Relaxed structures from a DFT study of gaseous InOI; name: iodooxoindium

They can include metastable forms and fragments. An ion may have rearranged or come apart. Learned potentials proposed many of the starting structures.

The neutral form of InOI (1 I, 1 In and 1 O atoms, singlet), relaxed in ωB97X-D3(BJ):
3
pbc="F F F"
In -0.201 0.062 0.12
O -1.695 0.551 1.043
I 1.896 -0.613 -1.163

The cation of InOI (1 I, 1 In and 1 O atoms, charge +1, doublet), relaxed in ωB97X-D3(BJ):
3
pbc="F F F"
In -1.547 0.671 -1.329
O 0.076 -0.067 0.126
I 1.471 -0.604 1.203

The anion of InOI (1 I, 1 In and 1 O atoms, charge -1, doublet), relaxed in ωB97X-D3(BJ):
3
pbc="F F F"
In -0.268 -0.552 0.563
O -1.585 0.859 0.751
I 1.853 -0.307 -1.314
